Relaxed structures from a DFT study of an N vacancy in a stack of amorphous Al2O3 between TaN(001) electrodes

They can include metastable forms and reference structures, such as a clean host or a free molecule. Learned potentials proposed many of the starting structures, and made any amorphous part.

A periodic cell (Al74N64O111Ta65), relaxed in r2SCAN:
314
Lattice="11.2093 0 0 0 11.2093 0 0.1236 -0.2526 26.5632" pbc="T T T"
N 9.533 9.743 0.037
N 7.087 0.225 0.124
Ta 1.992 1.475 0.117
Ta 6.519 2.332 0.07
Ta 10.921 3.066 0.118
N 1.862 3.686 0.061
Ta 4.153 3.997 0.102
Ta 8.204 5.163 0.086
Ta 5.788 6.765 0.08
N 5.227 8.873 0.084
Ta 4.945 11.052 0.145
Ta 9.268 0.71 0.183
Ta 1.495 5.886 0.167
Ta 10.002 7.609 0.183
Ta 3.12 8.182 0.177
Ta 0.481 10.272 0.159
Ta 4.588 2.009 2.128
N 10.835 3.607 2.147
Ta 10.48 5.655 2.099
Ta 7.79 7.14 2.06
Ta 0.029 0.941 2.249
N 2.56 1.565 2.152
N 6.846 2.45 2.195
Ta 8.941 2.7 2.163
Ta 1.697 3.465 2.22
Ta 6.102 4.453 2.218
Ta 3.544 6.323 2.169
Ta 0.867 7.829 2.221
N 7.448 9.363 2.178
Ta 9.656 9.79 2.208
Ta 2.541 10.669 2.202
N 4.685 10.963 2.228
Ta 6.807 0.288 2.268
N 8.971 0.576 2.311
N 8.343 4.967 2.253
N 1.495 5.646 2.318
N 5.694 6.599 2.273
N 3.016 8.497 2.262
N 0.565 9.942 2.254
N 3.898 4.141 2.385
N 9.85 7.731 2.438
Ta 5.269 8.823 2.386
Ta 10.932 3.061 4.245
Ta 2.11 1.462 4.26
Ta 6.449 2.424 4.327
N 10.503 5.255 4.292
Ta 9.333 0.717 4.405
N 4.308 1.819 4.358
N 8.707 2.856 4.408
N 1.863 3.68 4.446
N 6.211 4.661 4.421
Ta 1.279 5.961 4.414
N 3.517 6.256 4.447
Ta 5.662 6.904 4.439
N 7.869 7.149 4.4
Ta 3.296 8.5 4.401
Ta 7.257 9.275 4.38
Ta 0.449 10.31 4.361
Ta 4.88 10.856 4.409
N 7.065 0.267 4.502
Ta 4.095 3.988 4.524
N 0.994 8.134 4.454
N 9.55 9.722 4.52
N 2.65 10.583 4.486
Ta 8.415 5.055 4.562
Ta 10.092 7.447 4.576
N 0.153 1.114 4.977
Ta 5.335 8.922 6.423
N 6.704 2.353 6.493
N 10.99 3.294 6.456
N 1.252 5.748 6.547
N 3.204 8.556 6.542
N 9.141 0.77 6.636
N 2.312 1.5 6.587
Ta 4.418 2.097 6.616
N 3.884 4.302 6.627
Ta 6.008 4.361 6.608
Ta 10.291 5.42 6.555
N 5.605 6.663 6.569
N 7.466 9.386 6.57
N 0.446 10.142 6.621
Ta 8.876 2.926 6.71
Ta 1.853 3.603 6.687
N 8.075 4.967 6.67
Ta 3.348 6.418 6.665
Ta 7.871 7.215 6.677
N 10.062 7.685 6.746
Ta 1.058 8 6.735
N 4.765 11.082 6.652
Ta 6.958 0.279 6.818
Ta 9.509 9.831 6.879
Ta 2.562 10.567 6.879
Ta 0.135 1.136 6.99
Ta 5.793 6.825 8.577
Ta 6.439 2.361 8.721
Ta 10.824 3.235 8.708
Ta 1.517 5.855 8.664
Ta 3.092 8.45 8.715
N 5.25 8.913 8.739
Ta 4.948 -0.049 8.845
Ta 3.866 4.253 8.757
N 6.066 4.63 8.766
Ta 8.165 5.239 8.766
Ta 9.018 0.614 8.886
Ta 2.067 1.636 8.918
N 4.262 2.035 8.88
N 8.58 2.949 8.881
N 1.739 3.738 8.881
N 10.418 5.434 8.878
N 3.654 6.397 8.872
Ta 9.746 7.612 8.858
Ta 7.458 9.234 8.862
Ta 0.498 10.228 8.866
N 0.891 8.008 8.998
N 6.988 0.182 9.064
N 9.599 9.735 9.13
N 2.692 10.657 9.131
N 11.15 1.088 9.3
N 7.614 7.111 9.612
O 6.581 2.685 10.83
O 10.652 3.407 10.842
Al 8.491 2.963 10.857
O 3.866 4.407 10.924
O 8.542 4.865 10.892
Al 10.54 5.314 10.921
O 1.218 5.883 10.853
O 10.262 7.316 10.907
Al 0.908 7.869 10.917
O 4.647 10.867 10.945
O 9.163 1.244 10.965
O 1.687 1.758 11.041
O 3.013 8.469 10.967
Al 2.815 10.355 11.022
Al 11.023 1.591 11.145
O 7.517 9.282 11.1
O 0.886 9.841 11.072
Al 7.253 7.574 11.274
Al 5.224 3.508 11.672
Al 2.497 5.086 11.877
O 5.683 7.615 12.09
Al 5.313 0.538 12.309
Al 3.976 7.759 12.343
O 4.363 2.091 12.392
O 2.672 -0.007 12.607
O 7.116 0.309 12.626
Al 2.515 1.908 12.6
Al 8.076 9.991 12.589
O 11.098 0.621 12.74
O 8.556 3.135 12.678
O 10.26 5.6 12.716
O 8.031 6.887 12.738
O 0.635 7.94 12.732
Al 8.588 4.984 12.773
Al 10.022 7.455 12.843
O 9.733 9.382 12.761
Al 0.197 10.009 12.767
O 5.913 4.531 12.894
O 2.887 6.488 12.891
O 1.998 3.785 12.951
Al 8.03 1.643 13.36
O 3.366 8.823 13.634
Al 6.56 7.55 13.697
Al 1.931 7.805 13.932
O 4.902 0.012 14.013
O 7.496 9.035 14.099
Al 3.252 10.496 14.108
O 1.731 1.731 14.308
Al 11.025 1.258 14.392
O 6.688 2.244 14.406
Al 6.557 4.002 14.374
O 1.044 9.707 14.419
O 9.107 0.784 14.484
O 8.09 4.886 14.484
Al 1.263 3.789 14.604
O 5.206 7.236 14.617
O 10.811 2.963 14.816
O 9.942 7.559 14.757
Al 5.636 1.08 15.207
Al 8.491 8.33 15.449
O 1.56 7.151 15.515
O 2.829 11.026 15.746
Al 11.049 6.531 15.767
Al 2.66 1.668 15.927
O 2.478 3.509 15.876
Al 8.575 0.184 16.042
O 11.235 0.46 16.003
O 4.449 2.088 16.004
O 6.057 4.661 15.993
O 7.41 7.001 16.027
Al 10.194 4.015 16.097
Al 5.416 6.469 16.116
Al 1.216 10.35 16.083
Al 7.884 5.241 16.244
O 3.856 5.615 16.164
O 6.773 0.25 16.29
Al 4.146 3.89 16.495
O 8.463 3.549 16.612
O 8.811 9.711 16.565
O 9.612 5.676 16.661
Al 2.483 6.332 16.834
O 9.249 1.136 17.378
O 1.797 1.492 17.509
Al 11.141 1.534 17.491
O 11.145 7.265 17.506
O 10.95 3.33 17.586
O 5.466 7.053 17.78
O 0.979 9.747 17.754
Al 8.179 2.432 17.902
O 2.904 7.673 17.914
Al 6.149 0.236 18.007
O 6.483 2.03 18.177
O 4.218 3.836 18.247
O 1.9 5.317 18.183
Al 9.674 6.519 18.308
O 4.861 10.373 18.33
Al 1.247 8.074 18.369
Al 8.689 9.668 18.396
O 8.519 7.931 18.467
O 7.994 5.607 18.599
Al 0.524 4.405 18.748
Al 6.965 7.114 18.668
O 7.47 10.825 19.026
Al 2.378 1.576 19.192
Al 4.33 7.54 19.209
O 11.159 1.077 19.26
Al 5.372 2.912 19.306
Al 0.498 10.543 19.349
O 4.146 1.539 19.441
O 10.09 9.792 19.373
O 8.785 2.924 19.507
O 1.712 3.261 19.548
Al 3.101 4.627 19.467
O 10.602 5.567 19.559
O 2.239 -0.174 19.666
Al 3.933 10.414 19.774
O 6.253 4.321 19.998
Al 7.966 4.469 19.98
O 4.051 5.997 20.05
O 6.113 7.876 19.978
O 1.08 7.758 20.07
O 3.483 8.759 20.306
Al 9.918 1.798 20.403
Al 7.388 0.079 20.891
O 6.378 1.782 20.937
O 4.053 3.591 20.879
O 9.16 0.395 21.089
O 1.606 5.149 21.13
Al 0.161 6.512 21.127
Al 5.106 5.046 21.242
Al 9.781 9.685 21.183
O 0.517 10.102 21.153
O 4.659 -0.151 21.269
O 2.357 1.648 21.349
Al 4.31 1.704 21.286
O 10.829 3.024 21.295
O 7.864 9.472 21.282
Al 1.442 3.3 21.38
Al 1.985 8.669 21.384
O 10.164 7.858 21.532
O 8.398 4.989 21.562
Al 6.735 8.055 21.678
Al 1.607 0.128 21.894
O 5.908 6.42 22.036
Al 9.659 3.997 22.343
O 1.469 7.376 22.581
O 2.592 10.045 22.612
O 6.874 0.103 22.744
O 8.538 2.642 22.738
O 10.787 5.369 22.662
O 5.386 8.741 22.747
Al 6.656 2.327 22.768
Al 5.231 10.497 22.845
O 6.109 4.146 22.88
Al 1.945 5.399 22.944
O 7.926 7.304 22.905
O 0.414 0.86 22.975
O 4.831 1.866 22.972
O 1.74 3.559 23.111
O 3.734 5.644 23.089
Al 7.342 5.612 23.063
Al 9.497 7.934 23.166
O 9.727 9.789 23.153
Al 4.679 7.23 23.461
Al 8.152 10.58 23.71
Al 0.995 2.224 24.038
Al 10.848 -0.231 24.144
Al 4.854 4.588 24.169
O 8.676 4.892 24.294
O 10.661 3.16 24.444
Al 1.161 7.709 24.436
O 4.502 10.874 24.425
O 9.175 0.587 24.518
Al 8.798 2.452 24.523
Al 10.572 5.34 24.5
O 5.766 6.229 24.539
O 10.455 7.29 24.507
O 3.202 8.135 24.505
O 0.906 9.64 24.536
Al 2.828 9.999 24.467
O 2.462 1.306 24.555
Al 4.193 1.677 24.572
O 6.957 2.154 24.598
O 1.292 5.815 24.592
O 7.509 9.315 24.646
N 0.173 0.769 25.729
N 8.03 6.949 26.336
N 10.586 5.138 26.431
N 2.81 10.255 26.445
N 4.427 1.583 26.456
N 8.829 2.662 26.466
N 1.075 7.814 26.483
Ta 7.521 8.952 26.527
N 6.331 4.333 26.553
N 3.795 5.85 26.558

A periodic cell (Al74N65O111Ta65), relaxed in r2SCAN:
315
Lattice="11.2093 0 0 0 11.2093 0 0.1236 -0.2526 26.5632" pbc="T T T"
Ta 8.219 5.121 0.04
N 9.575 9.677 0.007
N 7.074 0.173 0.108
Ta 9.236 0.642 0.146
Ta 1.968 1.44 0.112
Ta 6.512 2.244 0.054
Ta 10.874 3.036 0.069
N 1.842 3.647 0.051
Ta 4.127 4.032 0.091
Ta 5.785 6.691 0.075
Ta 4.951 11.068 0.104
Ta 1.427 5.801 0.161
Ta 10.003 7.519 0.156
Ta 3.154 8.182 0.19
Ta 0.488 10.258 0.169
Ta 4.586 2.012 2.042
Ta 7.84 7.061 2.029
N 7.527 9.279 1.981
N 2.56 1.538 2.147
Ta 8.802 2.767 2.056
Ta 10.49 5.549 2.069
Ta 1.689 3.444 2.209
N 10.82 3.402 2.191
Ta 6.072 4.452 2.164
Ta 3.439 6.281 2.166
Ta 5.359 8.801 2.245
N 0.556 9.779 2.221
Ta 9.653 9.874 2.168
Ta 2.455 10.677 2.213
N 4.672 10.929 2.169
Ta 6.862 0.184 2.33
N 8.973 0.66 2.311
Ta 11.142 1.151 2.25
N 6.737 2.389 2.304
N 8.327 4.928 2.256
N 1.452 5.526 2.337
N 5.643 6.595 2.251
Ta 0.954 7.755 2.255
N 3.105 8.528 2.266
N 3.873 4.104 2.376
N 9.928 7.684 2.352
Ta 7.297 9.344 4.168
Ta 2.072 1.453 4.258
N 4.294 1.85 4.306
N 8.66 2.813 4.308
N 10.487 5.257 4.259
Ta 0.419 10.329 4.276
Ta 10.889 3.058 4.366
N 6.16 4.651 4.389
Ta 1.355 5.949 4.436
N 3.595 6.201 4.402
Ta 5.749 6.892 4.364
N 7.877 7.117 4.359
Ta 2.958 8.34 4.384
Ta 4.922 11.045 4.359
Ta 9.305 0.735 4.468
Ta 6.465 2.387 4.495
N 1.83 3.654 4.492
Ta 4.066 3.954 4.524
N 0.829 8.169 4.478
N 5.127 8.935 4.518
N 9.526 9.712 4.455
N 2.649 10.548 4.464
N 7.08 0.283 4.593
Ta 8.355 4.929 4.589
Ta 10.034 7.425 4.551
N 0.151 1.062 5.009
N 7.434 9.28 6.205
Ta 10.284 5.433 6.505
N 1.239 5.681 6.542
N 5.636 6.676 6.513
N 3.286 8.528 6.508
N 2.349 1.453 6.571
Ta 4.434 2.075 6.608
N 6.642 2.176 6.62
Ta 8.68 2.956 6.559
N 10.87 3.234 6.587
N 3.936 4.293 6.644
Ta 6.118 4.396 6.64
Ta 3.336 6.387 6.592
N 0.436 10.08 6.642
N 4.831 11.072 6.634
N 9.186 0.757 6.739
N 8.131 5.085 6.74
Ta 7.85 7.271 6.686
N 10.071 7.637 6.735
Ta 1.064 7.962 6.664
Ta 1.846 3.578 6.779
Ta 5.418 8.934 6.792
Ta 9.436 9.747 6.841
Ta 7.062 0.068 6.895
Ta 2.599 10.533 6.879
Ta 0.202 1.066 7.023
Ta 1.48 5.853 8.642
Ta 5.771 6.865 8.6
Ta 6.443 2.555 8.724
Ta 10.958 3.277 8.748
Ta 3.107 8.521 8.708
N 8.656 2.975 8.832
Ta 3.873 4.205 8.772
N 6.061 4.689 8.82
Ta 8.161 5.311 8.794
N 3.606 6.374 8.773
Ta 9.712 7.68 8.839
Ta 9.03 0.592 8.921
Ta 2.139 1.706 8.932
N 4.357 2.014 8.861
N 10.419 5.464 8.861
Ta 0.568 10.279 8.868
Ta 4.988 10.992 8.871
N 1.785 3.797 9.022
N 0.924 8.018 8.957
Ta 7.38 9.379 9.044
N 6.971 0.378 9.123
N 5.208 8.882 9.058
N 9.625 9.786 9.125
N 2.719 10.722 9.166
N 11.181 1.146 9.288
N 7.6 7.179 9.654
O 6.619 2.79 10.831
Al 8.543 3.012 10.844
O 1.224 5.925 10.847
O 10.669 3.445 10.85
O 3.894 4.45 10.935
O 8.575 4.912 10.901
Al 10.54 5.376 10.919
O 10.274 7.358 10.892
Al 0.929 7.902 10.9
O 9.192 1.287 10.955
O 2.973 8.487 10.962
Al 2.82 10.395 11.048
O 4.645 10.874 11.003
Al 11.051 1.611 11.146
O 1.712 1.782 11.055
O 0.893 9.877 11.072
O 7.515 9.342 11.189
Al 7.244 7.616 11.316
Al 5.251 3.562 11.698
Al 2.502 5.117 11.873
O 5.678 7.654 12.131
Al 5.326 0.568 12.329
Al 3.965 7.797 12.321
O 4.391 2.131 12.401
O 2.67 0.03 12.635
O 7.129 0.363 12.642
Al 2.536 1.941 12.614
O 11.109 0.64 12.74
O 8.579 3.173 12.675
O 10.272 5.647 12.72
O 0.645 7.975 12.723
Al 8.095 10.046 12.671
Al 8.604 5.021 12.789
O 8.029 6.923 12.77
Al 10.036 7.494 12.847
O 9.745 9.412 12.788
Al 0.214 10.027 12.77
O 5.923 4.581 12.93
O 2.895 6.517 12.888
O 2.013 3.815 12.955
Al 8.042 1.694 13.373
O 3.371 8.852 13.623
Al 6.551 7.595 13.735
Al 1.935 7.833 13.932
O 4.917 0.041 14.028
O 7.507 9.072 14.143
Al 3.273 10.518 14.118
O 1.733 1.766 14.317
Al 11.035 1.275 14.389
O 6.705 2.282 14.429
Al 6.574 4.037 14.399
O 1.051 9.714 14.427
O 9.108 0.79 14.476
O 8.117 4.904 14.504
Al 1.268 3.802 14.607
O 5.208 7.301 14.675
O 10.806 2.979 14.801
O 9.96 7.576 14.765
Al 5.651 1.109 15.219
O 1.572 7.159 15.509
Al 8.511 8.335 15.468
O 2.832 11.047 15.749
Al 11.062 6.537 15.765
Al 2.663 1.687 15.932
O 2.479 3.527 15.888
Al 8.583 0.189 16.039
O 11.232 0.469 15.996
O 4.453 2.108 16.008
O 6.077 4.688 16.015
O 7.428 7.016 16.046
Al 10.191 4.024 16.086
Al 5.427 6.485 16.14
Al 1.221 10.365 16.083
O 3.871 5.624 16.165
O 6.783 0.258 16.291
Al 7.896 5.257 16.27
Al 4.146 3.902 16.506
O 8.467 3.557 16.617
O 8.828 9.722 16.575
O 9.627 5.683 16.666
Al 2.495 6.34 16.827
O 9.248 1.137 17.379
O 1.789 1.495 17.504
Al 11.137 1.537 17.488
O 11.155 7.271 17.505
O 10.951 3.33 17.569
O 0.977 9.748 17.746
O 5.48 7.057 17.805
Al 8.178 2.434 17.898
O 2.917 7.68 17.908
Al 6.152 0.235 18.005
O 6.483 2.028 18.173
O 1.91 5.324 18.177
O 4.222 3.843 18.254
Al 9.687 6.524 18.31
O 4.866 10.37 18.321
Al 1.26 8.075 18.364
Al 8.696 9.673 18.392
O 8.531 7.936 18.48
O 8.005 5.611 18.598
Al 0.533 4.405 18.722
Al 6.979 7.119 18.69
O 7.467 10.812 19.037
Al 2.37 1.575 19.187
Al 4.338 7.543 19.215
O 11.155 1.074 19.258
Al 5.376 2.91 19.313
Al 0.502 10.544 19.339
O 4.136 1.54 19.424
O 10.091 9.797 19.375
O 8.783 2.917 19.504
O 1.704 3.259 19.535
Al 3.1 4.632 19.473
O 10.614 5.556 19.545
O 2.239 -0.179 19.644
Al 3.928 10.413 19.759
O 6.254 4.329 19.994
Al 7.969 4.463 19.977
O 6.135 7.896 19.996
O 4.055 6.002 20.054
O 1.095 7.743 20.062
O 3.487 8.76 20.302
Al 9.914 1.793 20.405
Al 7.374 0.096 20.877
O 6.346 1.791 20.907
O 4.049 3.59 20.87
O 9.152 0.391 21.096
O 1.616 5.139 21.113
Al 0.17 6.486 21.102
O 0.533 10.083 21.137
Al 5.104 5.044 21.246
Al 9.808 9.662 21.178
O 4.637 -0.15 21.258
O 2.339 1.638 21.328
Al 4.29 1.703 21.268
O 10.82 3.01 21.303
Al 1.426 3.293 21.365
Al 1.991 8.653 21.38
O 7.869 9.496 21.366
O 10.162 7.826 21.489
O 8.406 4.976 21.557
Al 6.735 8.053 21.701
Al 1.611 0.112 21.892
O 5.916 6.417 22.037
Al 9.647 3.972 22.369
O 10.795 5.353 22.636
O 1.474 7.361 22.578
O 2.596 10.031 22.612
O 6.839 0.136 22.711
O 8.502 2.619 22.714
O 5.374 8.74 22.75
Al 6.623 2.305 22.756
Al 5.209 10.499 22.834
O 6.102 4.137 22.865
Al 1.946 5.386 22.93
O 7.938 7.292 22.901
O 0.41 0.825 22.966
O 4.793 1.868 22.955
Al 7.352 5.597 23.038
O 1.737 3.545 23.094
O 3.734 5.639 23.064
Al 9.527 7.887 23.137
O 9.783 9.738 23.12
Al 4.666 7.228 23.467
Al 8.169 10.53 23.549
Al 0.981 2.206 24.009
Al 10.848 10.936 24.139
Al 4.85 4.583 24.151
O 8.684 4.901 24.25
O 10.63 3.113 24.379
Al 1.18 7.683 24.445
O 4.49 10.87 24.423
O 9.155 0.523 24.456
O 2.439 1.292 24.545
Al 8.76 2.357 24.483
Al 10.576 5.319 24.464
O 5.741 6.218 24.537
O 10.473 7.257 24.488
O 3.198 8.117 24.508
O 0.918 9.609 24.544
Al 2.818 9.982 24.47
Al 4.167 1.682 24.558
O 6.916 2.107 24.571
O 1.295 5.783 24.581
O 7.516 9.339 24.573
N 0.14 0.719 25.721
N 8.014 6.944 26.312
N 4.389 1.611 26.423
N 8.797 2.606 26.395
N 10.573 5.047 26.379
Ta 7.498 8.934 26.438
N 6.339 4.252 26.494
N 1.105 7.767 26.487
N 2.82 10.244 26.451
N 3.746 5.859 26.559
N 5.371 8.596 26.561
